Relaxed surfaces of Lu2Ni9Al (Cmmm)

Miller indices refer to the conventional cell with roughly a = 4.9 Å, b = 8.3 Å, c = 8.0 Å. A slab's termination, or an adsorbate's site, needn't be the most stable one. Unless it was free, the lattice is the bulk crystal's, which may come from another functional.

A (110) slab (3 Al, 6 Lu and 27 Ni atoms, net moment 6.2 μB), relaxed in r2SCAN with the first 12 atoms held:
36
Lattice="4.7934 0 0 0 7.9004 0 0 0 26.3649" pbc="T T F"
Ni 2.418 1.968 11.79
Ni 2.418 5.933 11.79
Ni 1.214 0 12.491
Ni 3.611 0 12.491
Al 1.214 3.95 12.491
Ni 3.611 3.95 12.491
Ni 0.011 1.968 13.192
Ni 0.011 5.933 13.192
Ni 0.032 0 14.575
Lu 2.429 1.849 14.575
Ni 0.032 3.95 14.575
Lu 2.429 6.051 14.575
Ni 0.009 1.964 7.85
Ni 0.009 5.936 7.85
Al 3.456 3.95 8.101
Ni 1.179 0 8.409
Ni 3.634 0 8.433
Ni 1.03 3.95 8.496
Ni 2.382 1.969 8.834
Ni 2.382 5.931 8.834
Ni 2.388 0 10.412
Lu 4.784 1.868 10.434
Ni 2.414 3.95 10.369
Lu 4.784 6.033 10.434
Ni 0.044 1.973 15.944
Ni 0.044 5.928 15.944
Al 3.624 3.95 16.642
Ni 1.239 0 16.681
Ni 3.651 0 16.682
Ni 1.207 3.95 16.742
Ni 2.438 1.973 17.387
Ni 2.438 5.928 17.387
Lu 0.053 1.869 18.604
Lu 0.053 6.031 18.604
Ni 2.466 0 18.713
Ni 2.562 3.95 18.727

A (001) slab (2 Al, 4 Lu and 18 Ni atoms, net moment 4 μB), relaxed in r2SCAN with the first 12 atoms held:
24
Lattice="4.7934 0 0 -2.3645 4.1696 0 0 0 29.0585" pbc="T T F"
Ni 2.397 0 11.57
Ni -1.182 2.085 11.57
Ni 1.214 2.085 11.57
Lu 0 0 13.42
Ni 2.418 1.384 13.538
Ni 0.011 2.786 13.538
Ni 2.397 0 15.52
Ni -1.182 2.085 15.52
Al 1.214 2.085 15.52
Ni 2.418 1.384 17.503
Ni 0.011 2.786 17.503
Lu 0 0 17.621
Al 1.214 2.085 7.527
Ni 2.397 0 7.714
Ni -1.182 2.085 7.714
Ni 2.394 1.398 9.608
Ni 0.035 2.772 9.608
Lu 0 0 9.694
Ni 2.397 0 19.489
Ni -1.182 2.085 19.489
Ni 1.214 2.085 19.476
Lu 0 0 21.188
Ni 2.393 1.398 21.42
Ni 0.036 2.771 21.42

A (010) slab (3 Al, 6 Lu and 27 Ni atoms, net moment 6.8 μB), relaxed in r2SCAN with the first 12 atoms held:
36
Lattice="4.8254 0 0 0 7.9004 0 0 0 26.2731" pbc="T T F"
Ni 2.413 1.968 11.762
Ni 2.413 5.933 11.762
Ni 1.206 0 12.44
Ni 3.619 0 12.44
Ni 1.206 3.95 12.44
Ni 3.619 3.95 12.44
Ni 0 1.968 13.119
Ni 0 5.933 13.119
Ni 0 0 14.511
Lu 2.413 1.849 14.511
Al 0 3.95 14.511
Lu 2.413 6.051 14.511
Ni 0 1.973 7.81
Ni 0 5.927 7.81
Ni 1.165 0 8.369
Ni 3.66 0 8.369
Ni 1.164 3.95 8.386
Ni 3.662 3.95 8.386
Ni 2.413 1.97 8.712
Ni 2.413 5.931 8.712
Ni 2.413 0 10.338
Lu 0 1.863 10.391
Al 2.413 3.95 10.352
Lu 0 6.037 10.391
Ni 0 1.973 15.857
Ni 0 5.927 15.857
Ni 1.2 0 16.6
Ni 3.626 0 16.6
Ni 1.188 3.95 16.634
Ni 3.637 3.95 16.634
Ni 2.413 1.969 17.318
Ni 2.413 5.931 17.318
Lu 0 1.831 18.465
Lu 0 6.069 18.465
Ni 2.413 0 18.631
Al 2.413 3.95 18.693

A (111) slab (3 Al, 6 Lu and 27 Ni atoms, net moment 6.7 μB), relaxed in r2SCAN with the first 12 atoms held:
36
Lattice="4.7934 0 0 2.3645 8.9332 0 0 0 25.6206" pbc="T T F"
Ni 2.376 5.893 11.308
Ni 2.397 3.494 11.606
Ni 3.579 7.96 11.606
Ni 5.976 7.96 11.606
Ni 2.418 1.094 11.905
Lu 4.793 5.351 12.587
Ni 4.804 0.44 13.145
Al 1.214 2.52 13.45
Ni 3.611 2.52 13.45
Ni 2.397 6.987 13.45
Ni 2.418 4.601 13.755
Lu 4.793 8.623 14.313
Ni 4.784 7.783 7.762
Ni 1.162 0.875 7.99
Ni 3.621 0.907 8.017
Ni 4.874 5.455 7.985
Ni 4.837 2.982 8.318
Lu 2.375 7.393 8.976
Ni 2.358 2.452 9.296
Al 3.51 4.493 9.671
Ni 2.388 0.034 9.794
Ni 5.914 4.459 9.846
Ni 4.779 6.555 10.045
Lu 4.789 1.682 10.641
Ni 4.833 3.939 15.01
Ni 4.821 1.535 15.302
Ni 3.629 6.009 15.298
Ni 6.024 6.005 15.298
Ni 2.414 8.089 15.617
Lu 2.46 3.271 16.183
Ni 4.85 7.489 16.83
Ni 1.314 0.624 17.061
Ni 4.852 5.055 17.11
Al 3.677 0.576 17.289
Ni 4.846 2.73 17.315
Lu 2.465 6.539 17.732

A (021) slab (3 Al, 6 Lu and 27 Ni atoms, net moment 6.8 μB), relaxed in r2SCAN with the first 12 atoms held:
36
Lattice="4.8254 0 0 -2.4127 8.9203 0 0 0 25.5826" pbc="T T F"
Ni 0 7.824 11.288
Ni 1.206 0.962 11.601
Ni 3.619 0.962 11.601
Al 0 5.422 11.601
Ni 0 3.019 11.914
Lu 2.413 7.282 12.577
Ni 2.413 2.389 13.116
Ni 2.413 0 13.435
Ni -1.206 4.46 13.435
Ni 1.206 4.46 13.435
Ni 0 6.531 13.755
Lu 0 1.638 14.294
Ni 0 0.742 7.76
Al 2.413 7.308 7.925
Ni 1.239 2.802 8.005
Ni 3.586 2.802 8.005
Ni 2.413 4.879 8.344
Lu 2.413 0.383 8.985
Ni 0 4.414 9.241
Ni 0 1.969 9.795
Ni -1.212 6.389 9.781
Ni 1.212 6.389 9.781
Ni 2.413 8.474 10.058
Lu 2.413 3.579 10.629
Ni 2.413 5.892 14.968
Al 2.413 3.488 15.262
Ni -1.206 7.95 15.29
Ni 1.206 7.95 15.29
Ni 2.413 1.094 15.595
Lu 0 5.238 16.178
Ni 0 0.507 16.791
Ni 1.177 2.568 17.054
Ni 3.648 2.568 17.054
Ni 2.413 6.984 17.092
Ni 2.413 4.644 17.325
Lu 0 8.596 17.727

A (101) slab (5 Al, 10 Lu and 45 Ni atoms, net moment 11.5 μB), relaxed in r2SCAN with the first 14 atoms held:
60
Lattice="8.2838 0 0 0 9.2575 0 0 0 25.5351" pbc="T T F"
Ni 4.142 0 11.738
Al 0 4.629 11.738
Lu 0 1.578 12.702
Ni 2.749 1.679 12.764
Ni 5.535 1.679 12.764
Ni 2.071 4 12.768
Ni 6.213 4 12.768
Ni 1.393 6.321 12.771
Ni 6.891 6.321 12.771
Lu 4.142 6.422 12.833
Ni 2.071 8.629 12.768
Ni 6.213 8.629 12.768
Al 4.142 3.371 13.797
Ni 0 8 13.797
Al 0 7.219 7.571
Ni 2.156 1.89 8.729
Ni 6.128 1.89 8.729
Ni 2.87 4.131 8.697
Ni 5.414 4.131 8.697
Lu 0 4.243 8.722
Ni 1.9 6.459 8.689
Ni 6.384 6.459 8.689
Ni 1.338 8.819 8.712
Ni 6.946 8.819 8.712
Lu 4.142 9.087 8.834
Ni 0 1.319 9.606
Al 4.142 5.973 9.551
Ni 2.06 0.646 10.716
Ni 6.224 0.646 10.716
Lu 4.142 2.892 10.713
Ni 1.379 2.958 10.702
Ni 6.904 2.958 10.702
Ni 2.082 5.26 10.693
Ni 6.202 5.26 10.693
Ni 2.761 7.603 10.65
Ni 5.522 7.603 10.65
Lu 0 7.657 10.766
Lu 4.142 0.342 14.726
Ni 2.057 2.726 14.828
Ni 6.227 2.726 14.828
Ni 2.767 5.041 14.842
Ni 5.517 5.041 14.842
Ni 2.083 7.374 14.82
Ni 6.201 7.374 14.82
Ni 1.373 0.407 14.867
Ni 6.911 0.407 14.867
Lu 0 5.113 14.863
Ni 4.142 6.696 15.913
Al 0 2.022 16.057
Lu 0 8.162 16.707
Ni 2.3 1.498 16.795
Ni 5.984 1.498 16.795
Ni 1.382 3.825 16.846
Lu 4.142 3.808 16.827
Ni 6.902 3.825 16.846
Ni 2.022 6.15 16.829
Ni 6.262 6.15 16.829
Ni 2.847 8.457 16.799
Ni 5.437 8.457 16.799
Ni 0 5.529 17.682

A (100) slab (5 Al, 10 Lu and 45 Ni atoms, net moment 10.4 μB), relaxed in r2SCAN with the first 24 atoms held:
60
Lattice="7.9004 0 0 0 8.2838 0 0 0 26.0972" pbc="T T F"
Ni 0 0 11.239
Al 3.95 0 11.239
Ni 1.968 1.393 11.239
Ni 5.933 1.393 11.239
Lu 1.849 4.142 11.239
Lu 6.051 4.142 11.239
Ni 1.968 6.891 11.239
Ni 5.933 6.891 11.239
Ni 0 2.071 12.445
Ni 3.95 2.071 12.445
Ni 0 6.213 12.445
Ni 3.95 6.213 12.445
Lu 1.849 0 13.652
Lu 6.051 0 13.652
Ni 1.968 2.749 13.652
Ni 5.933 2.749 13.652
Ni 0 4.142 13.652
Al 3.95 4.142 13.652
Ni 1.968 5.535 13.652
Ni 5.933 5.535 13.652
Ni 0 2.071 14.858
Ni 3.95 2.071 14.858
Ni 0 6.213 14.858
Ni 3.95 6.213 14.858
Ni 3.95 1.756 7.789
Ni 0 1.928 7.766
Ni 0 6.356 7.766
Ni 3.95 6.528 7.789
Al 3.95 4.142 8.563
Ni 1.984 2.783 8.798
Ni 5.917 2.783 8.798
Ni 0 4.142 8.818
Ni 1.984 5.5 8.798
Ni 5.917 5.5 8.798
Lu 1.844 0 8.876
Lu 6.056 0 8.876
Ni 0 2.073 10.04
Ni 3.95 2.109 10.042
Ni 0 6.21 10.04
Ni 3.95 6.175 10.042
Al 3.95 0 16.049
Lu 1.858 4.142 16.007
Lu 6.043 4.142 16.007
Ni 0 0 16.065
Ni 1.974 1.394 16.07
Ni 5.926 1.394 16.07
Ni 1.974 6.89 16.07
Ni 5.926 6.89 16.07
Ni 0 1.98 17.338
Ni 0 6.304 17.338
Ni 3.95 2.024 17.365
Ni 3.95 6.26 17.365
Ni 0 4.142 18.19
Lu 1.898 0 18.294
Lu 6.002 0 18.294
Ni 1.959 2.867 18.317
Ni 5.942 2.867 18.317
Ni 1.959 5.417 18.317
Ni 5.942 5.417 18.317
Al 3.95 4.142 18.622

A (201) slab (5 Al, 10 Lu and 45 Ni atoms, net moment 11.5 μB), relaxed in r2SCAN with the first 24 atoms held:
60
Lattice="8.2838 0 0 4.1419 8.2606 0 0 0 26.2373" pbc="T T F"
Al 4.142 3.778 11.081
Ni 6.213 7.908 11.081
Ni 10.355 7.908 11.081
Ni 5.535 5.674 11.66
Ni 11.033 5.674 11.66
Lu 8.284 5.787 11.695
Ni 2.071 3.426 12.235
Ni 6.213 3.426 12.235
Ni 4.142 7.556 12.235
Lu 4.142 1.064 12.775
Ni 1.393 1.177 12.81
Ni 6.891 1.177 12.81
Al 8.284 3.073 13.389
Ni 6.213 7.204 13.389
Ni 10.355 7.204 13.389
Ni 6.891 4.969 13.968
Ni 9.676 4.969 13.968
Lu 4.142 5.082 14.002
Ni 2.071 2.721 14.543
Ni 6.213 2.721 14.543
Ni 8.284 6.851 14.543
Lu 8.284 0.359 15.083
Ni 2.749 0.473 15.117
Ni 5.535 0.473 15.117
Ni 8.284 0.766 7.852
Ni 2.881 4.658 7.927
Ni 5.403 4.658 7.927
Lu 4.142 2.236 8.214
Ni 1.389 2.618 8.259
Ni 6.894 2.618 8.259
Al 8.284 4.561 8.528
Ni 2.007 0.35 8.838
Ni 6.277 0.35 8.838
Ni 6.929 6.373 9.313
Ni 9.638 6.373 9.313
Lu 4.142 6.618 9.456
Ni 8.284 8.231 9.894
Ni 6.294 4.143 9.964
Ni 10.273 4.143 9.964
Lu 8.284 1.834 10.49
Ni 2.77 1.89 10.502
Ni 5.513 1.89 10.502
Al 4.142 2.348 15.71
Ni 6.208 6.505 15.683
Ni 10.36 6.505 15.683
Lu 8.284 4.37 16.212
Ni 2.739 4.24 16.277
Ni 5.545 4.24 16.277
Ni 4.142 6.124 16.885
Ni 2.101 1.992 16.963
Ni 6.182 1.992 16.963
Lu 8.284 7.887 17.29
Ni 5.45 8.033 17.375
Ni 11.118 8.033 17.375
Ni 6.277 5.825 17.91
Ni 10.291 5.825 17.91
Al 8.284 1.641 18.138
Lu 4.142 3.703 18.404
Ni 7.05 3.697 18.393
Ni 9.518 3.697 18.393

A (130) slab (5 Al, 10 Lu and 45 Ni atoms, net moment 10.8 μB), relaxed in r2SCAN with the first 24 atoms held:
60
Lattice="7.9004 0 0 0 8.3394 0 0 0 26.0352" pbc="T T F"
Ni 0 2.076 11.225
Ni 3.95 2.076 11.225
Ni 0 6.245 11.225
Al 3.95 6.245 11.225
Ni 1.968 1.365 12.413
Ni 5.933 1.365 12.413
Lu 1.849 4.151 12.424
Lu 6.051 4.151 12.424
Ni 1.968 6.937 12.434
Ni 5.933 6.937 12.434
Ni 0 8.321 12.424
Ni 3.95 8.321 12.424
Ni 0 2.057 13.622
Al 3.95 2.057 13.622
Ni 0 6.227 13.622
Ni 3.95 6.227 13.622
Ni 1.968 2.749 14.831
Ni 5.933 2.749 14.831
Ni 0 4.133 14.82
Ni 3.95 4.133 14.82
Ni 1.968 5.517 14.81
Ni 5.933 5.517 14.81
Lu 1.849 8.302 14.82
Lu 6.051 8.302 14.82
Ni 1.972 1.285 7.714
Ni 5.928 1.285 7.714
Ni 0 0.007 7.814
Lu 1.87 4.243 7.848
Lu 6.031 4.243 7.848
Ni 1.968 7.076 7.761
Ni 5.932 7.076 7.761
Ni 3.95 8.306 7.839
Ni 3.95 6.188 8.739
Ni 0 2.133 8.76
Al 3.95 2.083 8.777
Ni 0 6.224 8.775
Ni 1.971 2.777 10.032
Ni 5.929 2.777 10.032
Ni 0 4.166 10.011
Ni 3.95 4.156 9.977
Lu 1.853 0.012 10.06
Lu 6.047 0.012 10.06
Ni 1.968 5.571 10.051
Ni 5.932 5.571 10.051
Ni 0 2.027 16.005
Ni 3.95 2.042 16.031
Ni 0 6.223 16.019
Al 3.95 6.206 16.013
Lu 1.837 4.148 17.157
Lu 6.064 4.148 17.157
Ni 0 8.287 17.222
Ni 3.95 8.282 17.199
Ni 1.966 1.326 17.273
Ni 5.935 1.326 17.273
Ni 1.983 6.969 17.29
Ni 5.917 6.969 17.29
Ni 0 2.138 18.312
Ni 0 6.082 18.289
Ni 3.95 6.053 18.299
Al 3.95 2.043 18.389

A (131) slab (5 Al, 10 Lu and 45 Ni atoms, net moment 11.3 μB), relaxed in r2SCAN with the first 24 atoms held:
60
Lattice="8.3394 0 0 4.1512 8.2559 0 0 0 26.1416" pbc="T T F"
Lu 8.339 1.77 11.032
Ni 2.786 1.886 11.056
Ni 5.554 1.88 11.076
Ni 4.17 3.78 11.641
Ni 6.245 7.908 11.641
Ni 10.415 7.908 11.641
Ni 5.554 5.674 12.227
Ni 11.125 5.68 12.207
Lu 8.339 5.79 12.251
Al 2.094 3.432 12.788
Ni 6.264 3.432 12.788
Ni 4.17 7.56 12.788
Lu 4.188 1.074 13.325
Ni 6.974 1.19 13.349
Ni 1.402 1.184 13.369
Ni 8.358 3.084 13.935
Ni 6.264 7.212 13.935
Ni 10.434 7.212 13.935
Ni 6.974 4.984 14.5
Ni 9.742 4.978 14.52
Lu 4.188 5.095 14.545
Ni 2.113 2.737 15.081
Al 6.282 2.737 15.081
Ni 8.358 6.865 15.081
Ni 5.409 6.977 7.806
Ni 11.216 6.992 7.794
Lu 8.305 7.144 7.883
Al 10.447 4.827 8.146
Ni 6.099 4.828 8.297
Ni 8.337 0.663 8.359
Ni 7.032 2.599 8.75
Ni 1.324 2.6 8.759
Lu 4.171 2.532 8.903
Ni 2.105 0.373 9.276
Ni 6.221 0.39 9.281
Ni 8.313 4.526 9.253
Ni 6.918 6.379 9.926
Ni 9.734 6.377 9.921
Lu 4.149 6.483 10.038
Ni 4.173 0.014 10.45
Al 6.277 4.107 10.504
Ni 10.411 4.122 10.46
Lu 8.381 0.405 15.629
Ni 2.818 0.494 15.652
Ni 5.579 0.484 15.664
Ni 4.203 2.369 16.23
Ni 6.27 6.497 16.217
Ni 10.465 6.507 16.207
Ni 2.87 4.263 16.807
Lu 8.362 4.301 16.829
Ni 5.505 4.243 16.864
Ni 6.333 2.029 17.318
Ni 4.2 6.164 17.381
Al 2.183 2.05 17.455
Lu 8.37 7.809 17.775
Ni 11.172 8.042 17.912
Ni 5.556 8.058 17.95
Ni 8.382 1.681 18.233
Ni 6.406 5.868 18.396
Ni 10.351 5.859 18.386

A (112) slab (4 Al, 8 Lu and 36 Ni atoms, net moment 9.2 μB), relaxed in r2SCAN with the first 20 atoms held:
48
Lattice="4.7934 0 0 -0.0643 11.4873 0 0 0 26.7211" pbc="T T F"
Ni 4.74 5.385 11.452
Ni 2.311 11.139 11.462
Lu 2.365 4.299 12.318
Ni 1.182 1.513 12.409
Ni 3.579 1.513 12.409
Al 1.15 7.257 12.409
Ni 3.547 7.257 12.409
Lu 4.729 10.215 12.5
Ni -0.011 3.376 13.355
Ni 2.353 9.129 13.366
Ni 2.397 0 13.843
Ni -0.032 5.744 13.843
Ni 2.376 2.358 14.319
Ni 4.74 8.112 14.33
Lu 0 1.272 15.185
Ni 1.182 4.23 15.276
Al 3.579 4.23 15.276
Ni 1.15 9.974 15.276
Ni 3.547 9.974 15.276
Lu 2.365 7.188 15.368
Ni 4.719 9.322 7.785
Ni 0.068 0.326 8.171
Ni 2.343 6.145 8.239
Ni 2.323 8.482 8.437
Ni 4.771 2.6 8.71
Ni 1.165 4.531 9.53
Ni 3.547 4.529 9.514
Al 3.444 10.361 9.475
Lu 4.72 7.351 9.561
Ni 1.07 10.244 9.588
Lu 2.372 1.833 9.702
Ni 4.786 0.684 10.481
Ni 2.354 6.374 10.533
Ni 2.339 8.767 10.942
Ni 4.755 3.042 10.985
Ni -0.024 6.099 16.231
Ni 2.418 0.321 16.272
Ni 2.41 2.71 16.704
Ni -0.016 8.491 16.744
Ni -0.026 10.899 17.174
Ni 2.423 5.091 17.263
Lu 2.389 9.605 17.857
Lu 0.058 4.013 17.995
Ni 1.23 6.978 18.039
Ni 3.711 1.292 18.069
Ni 3.583 6.977 18.063
Al 1.268 1.144 18.282
Ni 2.432 3.162 18.946

A (011) slab (4 Al, 8 Lu and 36 Ni atoms, net moment 9.3 μB), relaxed in r2SCAN with the first 17 atoms held:
48
Lattice="4.8254 0 0 0 11.4472 0 0 0 25.8094" pbc="T T F"
Ni 0 2.997 10.952
Al 2.413 8.721 10.952
Ni 0 5.363 11.415
Ni 2.413 11.097 11.425
Lu 2.413 4.274 12.29
Ni 1.206 1.499 12.381
Ni 3.619 1.499 12.381
Ni 1.206 7.222 12.381
Ni 3.619 7.222 12.381
Lu 0 10.171 12.472
Ni 0 3.348 13.337
Ni 2.413 9.081 13.348
Ni 2.413 0 13.811
Al 0 5.724 13.811
Ni 2.413 2.366 14.273
Ni 0 8.1 14.284
Lu 0 1.276 15.149
Ni 2.413 3.636 7.745
Ni 0 9.283 7.766
Al 0 0.329 8.088
Ni 2.413 6.04 8.194
Ni 0 2.643 8.514
Ni 2.413 8.427 8.467
Ni 1.203 4.481 9.525
Ni 3.622 4.481 9.525
Lu 0 7.259 9.506
Ni 1.203 10.218 9.517
Ni 3.622 10.218 9.517
Lu 2.413 1.766 9.714
Ni 0 0.634 10.484
Ni 2.413 6.354 10.502
Ni 1.205 4.208 15.243
Ni 3.62 4.208 15.243
Ni 1.207 9.934 15.247
Ni 3.618 9.934 15.247
Lu 2.413 7.154 15.298
Ni 2.413 0.302 16.228
Ni 0 6.094 16.195
Al 2.413 2.723 16.677
Ni 0 8.47 16.714
Ni 2.413 5.134 17.134
Ni 0 10.879 17.108
Lu 2.413 9.594 17.821
Lu 0 4.025 17.898
Ni 1.177 1.265 18.001
Ni 3.649 1.265 18.001
Ni 1.226 6.96 18.014
Ni 3.599 6.96 18.014

A (110) slab (6 Al, 12 Lu and 54 Ni atoms, net moment 13.9 μB), relaxed in r2SCAN:
72
Lattice="4.7934 0 0 0 15.8009 0 0 0 27.7487" pbc="T T F"
Ni 2.424 7.964 7.74
Ni 2.256 11.868 7.701
Lu 0.032 9.833 7.845
Lu 4.788 13.745 7.869
Ni 2.44 9.902 9.044
Ni 2.409 13.827 9.041
Ni 2.469 5.994 9.091
Ni 2.439 1.943 9.186
Al 1.12 3.978 9.461
Ni 1.237 7.914 9.747
Ni 3.638 7.947 9.729
Ni 3.686 11.852 9.654
Ni 3.609 15.745 9.709
Ni 1.251 15.768 9.721
Ni 3.466 3.963 9.813
Al 1.28 11.839 9.83
Ni 0.01 1.958 10.127
Ni 4.792 5.934 10.242
Ni 0.033 9.88 10.492
Ni 0.043 13.82 10.466
Ni 0.052 3.932 11.708
Ni 0.029 0.044 11.759
Lu 2.424 1.897 11.768
Lu 2.418 5.998 11.76
Ni 0.033 7.868 11.798
Ni 0.017 11.856 11.838
Lu 2.443 14.003 11.841
Lu 2.437 9.699 11.853
Ni 0.055 5.918 13.147
Ni 0.059 1.975 13.155
Ni 0.047 9.86 13.196
Ni 0.05 13.845 13.191
Ni 1.275 3.949 13.813
Al 3.666 3.951 13.837
Ni 1.251 -0.001 13.854
Ni 1.242 7.899 13.895
Ni 3.644 7.898 13.89
Ni 1.218 11.85 13.936
Al 3.621 11.851 13.912
Ni 3.643 15.798 13.859
Ni 2.446 1.96 14.552
Ni 2.444 5.944 14.557
Ni 2.434 9.876 14.593
Ni 2.438 13.819 14.602
Lu 0.056 1.798 15.896
Ni 2.476 3.956 15.911
Lu 0.05 6.102 15.908
Ni 2.464 7.944 15.99
Lu 0.069 9.797 15.981
Ni 2.441 11.832 16.041
Lu 0.075 13.899 15.989
Ni 2.46 15.769 15.951
Ni 2.46 1.979 17.257
Ni 2.45 5.919 17.282
Ni 2.495 13.835 17.507
Ni 2.483 9.858 17.622
Al 1.213 3.938 17.918
Ni 3.82 11.863 17.936
Ni 1.256 0.014 18.002
Ni 3.649 0.046 18.019
Ni 3.677 7.845 18.04
Ni 1.242 7.867 18.027
Ni 3.6 3.952 18.094
Al 1.373 11.878 18.288
Ni 0.054 9.843 18.563
Ni 0.053 2.001 18.705
Ni 0.084 5.927 18.707
Ni 0.024 13.894 18.657
Lu 2.462 1.933 19.904
Lu 2.498 5.844 19.88
Ni 0.069 0.063 20.009
Ni 0.237 3.967 20.048

A (010) slab (6 Al, 12 Lu and 54 Ni atoms, net moment 15.7 μB), relaxed in r2SCAN:
72
Lattice="4.8254 0 0 0 15.8009 0 0 0 27.6657" pbc="T T F"
Al 2.413 11.864 7.591
Ni 2.413 7.891 7.735
Lu 0 9.773 7.883
Lu 0 13.869 7.93
Ni 2.413 9.889 8.96
Ni 2.413 13.821 9.007
Ni 2.413 5.971 9.102
Ni 2.413 1.956 9.185
Ni 1.254 3.969 9.742
Ni 3.572 3.969 9.742
Ni 1.213 7.934 9.729
Ni 3.613 7.934 9.729
Ni 1.191 11.84 9.667
Ni 3.634 11.84 9.667
Ni 1.236 15.755 9.696
Ni 3.59 15.755 9.696
Ni 0 1.961 10.05
Ni 0 5.929 10.138
Ni 0 9.872 10.479
Ni 0 13.826 10.467
Ni 0 0.075 11.726
Al 0 3.945 11.711
Lu 2.413 1.891 11.761
Lu 2.413 6.012 11.758
Ni 0 7.837 11.766
Lu 2.413 9.727 11.781
Al 0 11.857 11.792
Lu 2.413 13.983 11.777
Ni 0 9.853 13.143
Ni 0 13.853 13.146
Ni 0 1.986 13.17
Ni 0 5.919 13.175
Ni 1.206 0.003 13.814
Ni 3.619 0.003 13.814
Ni 1.207 3.952 13.807
Ni 3.619 3.952 13.807
Ni 1.207 7.904 13.851
Ni 3.619 7.904 13.851
Ni 1.206 11.852 13.859
Ni 3.619 11.852 13.859
Ni 2.413 1.952 14.523
Ni 2.413 5.952 14.52
Ni 2.413 9.886 14.496
Ni 2.413 13.819 14.49
Lu 0 1.827 15.884
Al 2.413 3.956 15.874
Lu 0 6.082 15.889
Ni 2.413 7.976 15.94
Lu 0 9.791 15.904
Lu 0 13.913 15.908
Ni 2.413 15.737 15.9
Al 2.413 11.846 15.955
Ni 2.413 1.971 17.187
Ni 2.413 5.925 17.199
Ni 2.413 13.829 17.528
Ni 2.413 9.861 17.616
Ni 1.2 0.033 17.937
Ni 3.625 0.033 17.937
Ni 1.159 11.869 17.924
Ni 3.666 11.869 17.924
Ni 1.222 3.94 17.998
Ni 3.604 3.94 17.998
Ni 1.177 7.854 17.97
Ni 3.648 7.854 17.97
Ni 0 9.856 18.48
Ni 0 13.871 18.563
Ni 0 1.989 18.706
Ni 0 5.92 18.659
Lu 2.413 5.968 19.736
Lu 2.413 1.873 19.783
Ni 0 15.791 19.931
Al 0 3.963 20.075
